Relaxed point defects in Ge2S3Se (P42/nmc)

Each is one defect in a periodic cell, named by the atoms that it adds and removes. Nearby atoms may have rearranged, and its site needn't be the most stable one. Unless it was free, the lattice is the bulk crystal's, which may come from another functional.

One S vacancy (Ge16S23Se8), relaxed in r2SCAN+rVV10:
47
Lattice="7.2132 7.2132 0 -7.2132 7.2132 0 0 0 11.0056" pbc="T T T"
S -1.943 5.293 0.021
S 5.245 5.271 0.032
S 1.806 8.996 0.019
S 5.341 8.985 0.066
S -1.907 9.034 0.198
Ge 0.151 1.448 0.977
Ge 0.012 5.302 1.121
Ge 0.008 8.812 1.324
Ge -0.063 12.51 1.254
Se 0.257 3.346 2.431
S 0.073 6.976 2.621
S 0.02 14.3 2.586
S -3.465 3.641 2.849
Se -3.531 7.277 2.783
Se 3.673 7.27 2.793
Se 0.074 10.682 2.763
S -3.479 10.86 2.873
Ge -3.565 5.398 4.239
Ge 3.657 5.41 4.255
Ge -3.551 9.114 4.279
Ge 3.675 9.12 4.271
S -5.45 5.505 5.428
S 1.744 5.477 5.402
S -1.698 1.79 5.528
S 1.786 1.789 5.485
S -1.696 5.505 5.457
S 1.804 9.022 5.501
S -1.689 12.733 5.477
S -1.72 8.976 5.553
Ge -1.826 3.67 6.717
Ge 1.882 3.663 6.689
Ge -1.815 10.88 6.71
Ge 1.883 10.9 6.712
S 3.632 3.733 8.089
S -3.581 3.769 8.116
Se 0.039 3.682 8.182
Se 0.027 10.896 8.189
Se 3.524 7.31 8.281
S -0.205 7.293 8.405
S 7.138 7.26 8.482
Se -3.859 7.483 8.616
Ge 1.633 7.206 9.705
Ge 5.332 7.16 9.803
Ge -1.886 7.231 9.904
Ge -5.731 7.358 10.111
S 1.821 5.284 10.827
S 1.771 12.535 11.002

One S vacancy (Ge16S23Se8, charge -2), loosely relaxed in r2SCAN+rVV10:
47
Lattice="7.2132 7.2132 0 -7.2132 7.2132 0 0 0 11.0056" pbc="T T T"
S -1.869 5.407 0.002
S -1.86 9.098 0.002
S 1.905 9.064 0.025
S -5.384 8.764 0.291
S 5.465 8.861 0.257
Ge 0.049 12.838 1.043
Ge 0.014 9.051 1.224
Ge -0.005 5.471 1.278
Ge 0.016 1.16 1.779
S -0.012 7.312 2.616
Se -0.003 10.941 2.6
Se 0.009 3.722 2.705
S 3.599 3.602 2.837
Se -3.796 7.194 2.791
Se 3.839 7.206 2.782
S -3.595 3.603 2.863
Ge 3.6 5.346 4.244
Ge -3.671 9.083 4.24
Ge -3.617 5.347 4.271
Ge 3.642 9.079 4.259
S -1.784 8.955 5.438
S -1.72 1.796 5.507
S 1.705 1.799 5.509
S -1.754 5.5 5.483
S 1.74 5.516 5.47
S 1.769 8.96 5.491
S -1.747 12.648 5.462
S 1.725 12.657 5.487
Ge -1.875 3.655 6.734
Ge 1.811 3.671 6.719
Ge -1.892 10.806 6.703
Ge 1.83 10.822 6.738
S -3.628 3.678 8.136
S 3.565 3.676 8.105
Se -0.033 3.706 8.218
Se -0.054 10.896 8.188
Se -3.573 7.33 8.288
Se 3.644 7.316 8.306
S 0.019 0.123 8.404
S 0.029 7.3 8.384
Ge -5.424 7.142 9.814
Ge -1.749 7.247 9.773
Ge 1.797 7.228 9.778
Ge 5.478 7.187 9.839
S 1.823 12.301 10.642
S -1.859 12.403 10.791
S 1.836 5.366 10.98

One S vacancy (Ge16S23Se8, charge -4), loosely relaxed in r2SCAN+rVV10:
47
Lattice="7.2132 7.2132 0 -7.2132 7.2132 0 0 0 11.0056" pbc="T T T"
S -1.827 8.998 0
S 1.86 9.057 0
S -5.339 5.582 0.252
S -1.67 12.738 0.294
Ge 0.069 1.534 1.159
Ge 0.056 5.329 1.199
Ge 0.012 8.904 1.292
Ge 0.118 13.175 1.817
Se -0.145 3.494 2.637
S 0.134 7.057 2.592
Se 4.001 7.237 2.741
Se -3.548 7.259 2.724
Se -0.176 10.631 2.737
S 3.38 3.624 3.012
S 3.356 10.852 2.984
Ge -3.73 5.47 4.285
Ge 3.595 5.456 4.288
Ge -3.695 9.005 4.315
Ge 3.54 9.006 4.268
S -1.751 1.813 5.412
S -1.78 5.449 5.403
S 1.823 5.878 5.538
S -5.485 8.619 5.544
S 1.78 8.551 5.506
S -1.793 8.943 5.484
S -1.717 12.596 5.465
S -5.469 5.868 5.575
Ge 1.783 3.619 6.389
Ge 1.742 10.806 6.351
Ge -1.961 3.623 6.712
Ge -1.942 10.777 6.768
Se -0.035 3.591 8.045
S 3.452 10.769 7.995
S 3.47 3.557 8.05
Se -0.01 10.764 8.095
Se -3.542 7.125 8.305
Se 3.72 7.124 8.356
S 0.081 7.171 8.377
S 0.056 14.355 8.453
Ge -1.701 7.178 9.754
Ge 1.836 7.204 9.783
Ge 5.53 7.229 9.907
Ge -5.383 7.27 9.853
S 1.865 2.064 10.789
S -1.818 1.989 10.884
S -1.811 5.317 10.974
S 1.932 5.317 10.972

One S vacancy (Ge16S23Se8, charge -3, atomic moments summing to 0.7 μB), loosely relaxed in r2SCAN+rVV10:
47
Lattice="7.2132 7.2132 0 -7.2132 7.2132 0 0 0 11.0056" pbc="T T T"
S 1.916 5.326 0.011
S -1.826 5.353 0.02
S -1.817 9.061 0.014
S 1.907 9.081 0.015
S -5.355 5.42 0.104
S -1.735 12.644 0.129
Ge 0.044 5.402 1.242
Ge 0.055 1.534 1.313
Ge 0.04 8.978 1.265
Ge 0.074 13.008 1.535
S 0.108 7.173 2.624
Se -0.149 3.553 2.703
Se -3.568 7.228 2.705
Se -0.155 10.779 2.746
Se 4.002 7.221 2.754
S 3.38 3.617 2.996
S 3.384 10.828 2.985
Ge 3.573 5.445 4.292
Ge -3.725 5.454 4.281
Ge -3.721 8.988 4.289
Ge 3.563 8.995 4.282
S -1.784 5.452 5.412
S -1.793 8.951 5.433
S -1.745 1.81 5.451
S -5.484 5.841 5.549
S 1.798 5.876 5.526
S -5.49 8.603 5.542
S 1.782 8.564 5.505
S -1.739 12.607 5.47
Ge 1.781 3.617 6.383
Ge 1.767 10.807 6.372
Ge -1.948 3.636 6.735
Ge -1.941 10.77 6.747
S 3.476 3.573 8.039
S 3.466 10.803 8.024
Se -0.018 3.619 8.066
Se -0.012 10.767 8.081
Se -3.513 7.177 8.328
Se 3.694 7.172 8.34
S -7.135 7.183 8.405
S 0.084 7.193 8.411
Ge -5.382 7.22 9.821
Ge -1.685 7.207 9.798
Ge 1.836 7.207 9.811
Ge 5.537 7.213 9.828
S -1.769 1.895 10.973
S 1.873 1.911 10.965

One S vacancy (Ge16S23Se8, charge -1, atomic moments summing to 0.7 μB), relaxed in r2SCAN+rVV10:
47
Lattice="7.2132 7.2132 0 -7.2132 7.2132 0 0 0 11.0056" pbc="T T T"
S -1.867 5.361 0.012
S -1.863 9.067 0.021
S 1.893 9.067 0.013
S -5.379 8.976 0.101
S 5.417 8.999 0.074
Ge 0.012 5.428 1.235
Ge 0.017 9.009 1.23
Ge 0.023 12.872 1.272
Ge 0.01 1.421 1.479
S 0.011 7.228 2.612
Se -0.004 3.613 2.707
Se -0.01 10.866 2.68
S 3.607 3.616 2.845
Se -3.788 7.214 2.789
Se 3.864 7.217 2.791
S -3.603 3.613 2.856
Ge -3.657 9.088 4.249
Ge -3.643 5.356 4.263
Ge 3.621 5.354 4.256
Ge 3.628 9.085 4.259
S -1.74 1.791 5.513
S 1.706 1.787 5.494
S -1.768 5.497 5.471
S 1.742 5.502 5.463
S 1.747 8.95 5.466
S -1.776 8.953 5.453
S -1.741 12.651 5.497
S 1.71 12.658 5.492
Ge -1.889 3.653 6.729
Ge 1.81 3.651 6.713
Ge -1.895 10.796 6.719
Ge 1.815 10.802 6.719
S 3.56 3.628 8.114
S 3.566 10.845 8.122
Se -0.041 3.66 8.203
Se -0.049 10.813 8.191
Se -3.56 7.244 8.303
Se 3.637 7.239 8.296
S 0.04 0.041 8.366
S 0.036 7.235 8.4
Ge -5.423 7.196 9.797
Ge -1.733 7.216 9.791
Ge 1.801 7.21 9.791
Ge 5.49 7.206 9.785
S -1.828 12.531 10.946
S 1.84 12.5 10.922
S 1.876 5.34 10.997

One S vacancy (Ge16S23Se8), relaxed in HSE06:
47
Lattice="7.2132 7.2132 0 -7.2132 7.2132 0 0 0 11.0056" pbc="T T T"
S -1.928 5.295 0.015
S 5.264 5.272 0.025
S 1.798 8.997 0.018
S 5.356 8.969 0.056
S -1.891 9.023 0.201
Ge 0.156 1.447 0.956
Ge 0.02 5.304 1.1
Ge -0.06 12.52 1.24
Ge 0.013 8.822 1.319
Se 0.27 3.343 2.394
S 0.066 6.978 2.589
S 0.018 14.31 2.558
Se 0.062 10.698 2.743
Se -3.532 7.28 2.816
Se 3.67 7.272 2.824
S -3.491 3.65 2.877
S -3.502 10.867 2.897
Ge -3.566 5.402 4.257
Ge 3.648 5.411 4.27
Ge -3.558 9.123 4.289
Ge 3.67 9.126 4.28
S -5.442 5.508 5.436
S 1.751 5.485 5.42
S -1.71 1.797 5.524
S 1.789 1.797 5.486
S -1.704 5.504 5.464
S 5.51 5.511 5.478
S -1.728 8.991 5.54
S 1.811 9.03 5.5
Ge -1.828 3.669 6.702
Ge 1.885 3.664 6.677
Ge -1.816 10.878 6.7
Ge 1.891 10.901 6.695
S -3.578 3.748 8.089
Se 0.039 3.678 8.149
S 3.632 3.718 8.064
Se 0.035 10.893 8.156
Se 3.521 7.281 8.306
S -0.196 7.279 8.439
S 7.14 7.242 8.507
Se -3.864 7.493 8.664
Ge 1.638 7.207 9.723
Ge 5.336 7.15 9.81
Ge -1.88 7.229 9.92
Ge -5.741 7.357 10.129
S 1.823 5.287 10.82
S 1.768 12.543 11.001

One S vacancy (Ge16S23Se8, charge -1, atomic moments summing to 0.7 μB), relaxed in HSE06:
47
Lattice="7.2132 7.2132 0 -7.2132 7.2132 0 0 0 11.0056" pbc="T T T"
S -1.748 1.806 0.042
S 5.316 5.342 0.023
S 1.83 9.025 0.003
S -1.9 5.363 0.053
S -1.887 9.049 0.06
Ge 0.349 1.669 0.993
Ge -0.017 5.405 1.246
Ge -0.01 8.926 1.247
Ge 0.008 12.623 1.201
S -7.125 7.168 2.522
Se -0.033 3.561 2.625
S 0.052 7.172 2.615
Se -0.045 10.778 2.68
Se -3.536 7.246 2.815
Se 3.695 7.244 2.811
S -3.627 3.644 2.882
S 3.583 3.636 2.881
Ge -3.613 5.383 4.278
Ge 3.606 5.388 4.27
Ge -3.608 9.103 4.269
Ge 3.618 9.106 4.263
S -1.74 1.786 5.479
S 1.752 1.775 5.483
S -5.462 5.49 5.504
S -1.752 5.474 5.493
S 1.757 5.492 5.496
S -1.75 8.992 5.479
S 1.769 8.996 5.495
S -1.742 12.681 5.478
Ge -1.86 3.622 6.713
Ge 1.855 3.628 6.694
Ge -1.854 10.837 6.703
Ge 1.862 10.848 6.715
S -3.605 3.635 8.106
S 3.601 3.625 8.083
Se 0.006 3.612 8.167
Se -0.007 10.828 8.165
S -0.058 7.216 8.437
Se 3.578 7.214 8.363
S -0.011 14.391 8.43
Se -3.71 7.266 8.468
Ge -1.816 7.205 9.83
Ge 1.715 7.166 9.8
Ge 5.462 7.21 9.811
Ge -5.585 7.354 10.039
S 1.795 12.467 10.929
S 1.814 5.29 10.982

One S vacancy (Ge16S23Se8, charge -2), relaxed in HSE06:
47
Lattice="7.2132 7.2132 0 -7.2132 7.2132 0 0 0 11.0056" pbc="T T T"
S -1.807 5.41 0.01
S -1.79 12.623 0.044
S -1.794 1.846 0.118
S 1.866 5.302 0.07
Ge 0.38 1.862 1.095
Ge 0.007 9.012 1.172
Ge 0.112 12.721 1.224
Ge -0.002 5.472 1.304
S -7.124 7.22 2.595
S 0.049 7.3 2.586
Se -0.104 10.826 2.644
Se -0.196 3.728 2.766
Se -3.551 7.206 2.801
Se 3.689 7.194 2.809
S 3.486 3.589 2.867
S 3.483 10.805 2.855
Ge -3.682 5.332 4.245
Ge 3.549 9.066 4.244
Ge 3.542 5.338 4.259
Ge -3.679 9.06 4.257
S 1.676 1.734 5.468
S -1.841 5.439 5.488
S 5.394 5.414 5.484
S 1.721 5.472 5.527
S 1.695 8.95 5.47
S -1.81 8.974 5.453
S 5.412 8.982 5.453
S 1.687 12.667 5.482
Ge -1.958 3.59 6.706
Ge 1.773 3.583 6.691
Ge -1.95 10.788 6.715
Ge 1.776 10.808 6.69
S 3.503 3.539 8.097
S 3.506 10.753 8.09
Se -0.091 3.607 8.15
Se -0.087 10.837 8.153
Se -3.498 7.055 8.288
S 0.151 7.195 8.422
Se 3.716 7.157 8.41
S -7.058 7.238 8.525
Ge -1.69 7.192 9.7
Ge 1.862 7.161 9.852
Ge 5.613 7.29 9.861
Ge -5.254 7.483 10.086
S -1.839 9.052 10.932
S 1.897 9.065 11
S 1.882 12.484 10.969
